Relaxed surfaces of Ga2AsP (P-4m2)

Miller indices refer to the conventional cell with roughly a = 4.0 Å, c = 5.6 Å. A slab's termination, or an adsorbate's site, needn't be the most stable one. Unless it was free, the lattice is the bulk crystal's, which may come from another functional.

A (112) slab (7 As, 14 Ga and 7 P atoms), relaxed in r2SCAN:
28
Lattice="5.5698 0 0 0 7.8798 0 0 0 25.8272" pbc="T T F"
As 0.1 3.978 6.752
P 0.051 7.846 6.887
Ga 4.544 1.952 7.439
Ga 4.441 5.929 7.476
Ga 1.28 3.985 8.929
Ga 1.322 7.84 8.892
As 2.694 1.984 8.98
P 2.691 5.901 9.018
As 5.516 0.011 10.939
P 5.502 3.94 10.925
Ga 4.118 5.883 10.943
Ga 4.1 2.007 10.995
P 2.705 1.977 12.914
Ga 1.312 3.909 12.868
As 2.701 5.917 12.914
Ga 1.312 0.046 12.959
Ga 4.1 1.947 14.833
P 5.502 0.015 14.902
As 5.516 3.944 14.888
Ga 4.118 5.952 14.885
As 2.694 1.97 16.847
P 2.691 5.933 16.81
Ga 1.322 3.994 16.935
Ga 1.28 7.849 16.898
Ga 4.544 2.003 18.388
Ga 4.441 5.906 18.351
P 0.051 3.989 18.94
As 0.1 7.857 19.075

A (112) slab (10 As, 20 Ga and 10 P atoms), relaxed in r2SCAN with the first 16 atoms held:
40
Lattice="5.5698 0 0 0 7.8798 0 0 0 31.737" pbc="T T F"
Ga 1.392 0.041 12.947
P 2.785 1.977 12.914
Ga 1.392 3.914 12.88
As 2.785 5.917 12.914
Ga 4.177 1.945 14.85
P 0 0.009 14.884
As 0 3.949 14.884
Ga 4.177 5.952 14.917
Ga 1.392 7.856 16.82
As 2.785 1.98 16.853
Ga 1.392 3.984 16.887
P 2.785 5.92 16.853
As 0 0.012 18.823
P 0 3.952 18.823
Ga 4.177 5.888 18.79
Ga 4.177 2.015 18.857
As 0.18 3.978 6.757
P 0.134 7.845 6.884
Ga 4.626 1.949 7.44
Ga 4.524 5.931 7.479
Ga 1.358 3.985 8.936
Ga 1.404 7.84 8.889
As 2.774 1.985 8.979
P 2.771 5.9 9.018
As 0.023 0.012 10.933
P 0.012 3.939 10.933
Ga 4.2 5.882 10.942
Ga 4.179 2.009 10.995
Ga 1.394 3.92 20.742
Ga 1.416 0.047 20.795
P 2.797 1.99 20.804
As 2.808 5.917 20.804
P 5.556 0.029 22.719
Ga 4.143 1.944 22.801
As 5.559 3.944 22.758
Ga 4.189 5.969 22.848
Ga 1.841 3.98 24.297
Ga 1.739 7.878 24.258
P 2.919 5.964 24.853
As 2.965 1.951 24.98
